Relaxed structures: P3121 BiPO4(10-10) on I41/a ZrGeO4(112)

1 cell of BiPO4(10-10) on 1 of ZrGeO4(112), with [0001] along [11-1]; the film is strained by −1.0% and −2.2% in the plane and +1.1% along its normal. The learned potential PET-MAD placed the film on the substrate, for up to three pairs of terminations. DFT then relaxed up to 6 Å on each side of the interface, with the rest of the substrate held and the rest of the film rigid, and the same atoms of each slab alone.

The interface (9 Bi, 14 Ge, 92 O, 9 P and 14 Zr atoms), relaxed in r2SCAN+rVV10:
138
Lattice="6.3002 0 0 0 6.8852 0 0 0 53.76" pbc="T T F"
O 2.781 5.825 7.032
O 4.797 3.3 7.298
O 2.564 1.797 7.486
O 5.276 0.251 7.651
Ge 4.366 1.778 8.025
O 0.514 4.761 7.994
Zr 4.368 5.178 8.073
Zr 1.405 6.76 8.146
Ge 1.464 3.248 8.232
O 0.6 1.878 8.882
O 2.828 3.955 9.057
O 3.119 6.642 9.317
O 4.497 2.036 9.819
O 4.802 4.833 10.193
O 0.571 6.582 10.174
O 0.93 3.618 10.81
Ge 3.18 0.02 11.048
Zr 6.295 1.692 10.972
Zr 3.206 3.439 11.039
Ge 0.026 5.118 11.017
O 2.242 1.506 11.216
O 4.744 0.342 11.804
O 2.653 5.379 11.769
O 4.983 3.117 12.152
O 0.144 5.487 12.746
O 0.373 1.398 13.098
O 2.476 3.233 13.144
O 2.829 0.21 13.686
Zr 5.076 0 13.889
Ge 1.926 1.721 13.889
Ge 5.076 3.443 13.889
Zr 1.926 5.164 13.889
O 4.172 4.954 14.093
O 4.526 1.931 14.634
O 0.329 3.766 14.681
O 0.558 6.562 15.032
O 2.025 2.045 15.629
O 2.254 4.841 15.981
O 4.357 6.675 16.027
O 4.71 3.652 16.569
Ge 0.657 0 16.772
Zr 3.807 1.721 16.772
Zr 0.657 3.443 16.772
Ge 3.807 5.164 16.772
O 6.053 1.512 16.976
O 0.107 5.374 17.517
O 2.21 0.323 17.564
O 2.439 3.119 17.915
O 3.906 5.487 18.512
O 4.135 1.398 18.864
O 6.238 3.233 18.911
O 0.291 0.21 19.452
Zr 2.538 0 19.655
Ge 5.688 1.721 19.655
Ge 2.538 3.443 19.655
Zr 5.688 5.164 19.655
O 1.635 4.954 19.859
O 1.988 1.931 20.4
O 4.091 3.766 20.447
O 4.32 6.562 20.799
O 5.731 2.022 21.39
O 6.035 4.876 21.757
O 1.818 6.677 21.79
O 2.18 3.626 22.329
Zr 1.189 1.717 22.522
Ge 4.5 6.792 22.526
Zr 4.462 3.502 22.559
Ge 1.308 5.161 22.588
O 3.58 1.417 22.941
O 3.864 5.356 23.287
O 5.979 0.303 23.353
O 6.217 3.13 23.649
O 1.415 5.491 24.3
O 1.586 1.337 24.566
O 3.704 3.218 24.651
Ge 3.288 1.551 24.841
O 4.011 0.115 25.426
Ge 0.072 3.415 25.458
Zr 0.008 6.879 25.537
O 5.405 4.904 25.604
Zr 3.096 5.027 25.6
O 5.705 1.914 26.032
O 1.616 3.696 26.228
O 1.679 6.449 26.66
O 3.688 4.889 27.665
O 5.643 6.547 27.675
P 4.49 5.905 28.497
Bi 1.335 5.896 28.668
O 3.441 0.093 28.94
O 0.798 0.836 29.78
O 5.152 5.389 29.76
O 2.667 2.25 30.87
Bi 4.413 0.65 31.107
P 1.566 1.226 31.07
O 2.311 6.825 31.611
O 0.454 1.638 32.051
O 4.58 5.764 32.532
O 4.394 1.662 33.332
O 0.022 4.113 33.417
P 5.473 5.357 33.709
Bi 2.342 5.469 33.96
O 2.387 3.006 34.112
O 0.19 6.445 34.091
Bi 0.237 2.025 34.239
P 3.392 1.904 34.481
O 2.545 0.659 34.76
O 4.486 5.128 34.864
O 4.246 2.283 35.7
O 2.119 5.117 36.192
O 0.284 3.363 36.387
Bi 4.44 3.993 37.147
P 1.287 4.245 37.144
O 2.298 3.368 37.897
O 0.455 5.121 38.091
O 4.63 2.276 38.58
O 4.39 5.134 39.422
O 0.032 0.661 39.532
P 5.482 1.906 39.804
Bi 2.342 2.026 40.047
O 0.19 3.003 40.178
O 2.387 6.448 40.199
Bi 0.237 5.468 40.326
P 3.392 5.347 40.568
O 2.54 4.103 40.853
O 4.485 1.698 40.954
O 4.229 5.7 41.807
O 2.103 1.609 42.282
O 0.26 6.75 42.458
Bi 4.534 0.653 43.161
P 1.139 0.894 43.232
O 0.136 1.766 43.949
O 2.104 0.135 44.211
O 4.644 6.209 44.889
O 0.29 4.558 45.03
Bi 2.026 5.545 45.796
P 5.515 5.374 45.881
O 4.557 4.588 46.714
O 0.213 6.321 46.676

The strained slab of P3121 BiPO4(10-10) alone (9 Bi, 36 O and 9 P atoms), relaxed in r2SCAN+rVV10:
54
Lattice="6.3002 0 0 0 6.8852 0 0 0 30.72" pbc="T T F"
O 1.976 4.111 6.626
O 2.037 1.258 7.41
O 3.89 5.599 7.379
P 3.144 4.276 7.638
O 4.18 3.159 7.685
Bi 0.317 4.177 8.085
O 0.243 6.482 8.182
Bi 4.13 0.654 8.429
P 1.215 0.734 8.56
O 2.318 4.316 8.997
O 0.369 1.845 9.26
O 2.264 0.232 9.593
O 4.554 5.825 10.014
O 4.42 1.689 10.805
O 6.267 4.136 10.758
P 5.446 5.398 11.167
Bi 2.356 5.462 11.431
O 2.401 2.999 11.582
O 0.204 6.438 11.562
Bi 0.251 2.018 11.71
P 3.406 1.898 11.951
O 2.559 0.652 12.231
O 4.5 5.122 12.334
O 4.26 2.276 13.171
O 2.133 5.111 13.662
O 0.298 3.356 13.858
Bi 4.454 3.986 14.617
P 1.301 4.238 14.614
O 2.312 3.362 15.368
O 0.469 5.114 15.562
O 4.644 2.269 16.051
O 4.404 5.127 16.892
O 0.046 0.654 17.003
P 5.496 1.899 17.274
Bi 2.356 2.019 17.518
O 0.204 2.996 17.648
O 2.401 6.441 17.669
Bi 0.251 5.461 17.797
P 3.406 5.34 18.038
O 2.554 4.096 18.324
O 4.499 1.691 18.425
O 4.243 5.693 19.278
O 2.117 1.602 19.753
O 0.274 6.744 19.928
Bi 4.548 0.646 20.632
P 1.153 0.887 20.702
O 0.15 1.759 21.419
O 2.118 0.128 21.681
O 4.658 6.202 22.36
O 0.304 4.551 22.5
Bi 2.041 5.538 23.266
P 5.529 5.367 23.352
O 0.227 6.314 24.147
O 4.571 4.581 24.185
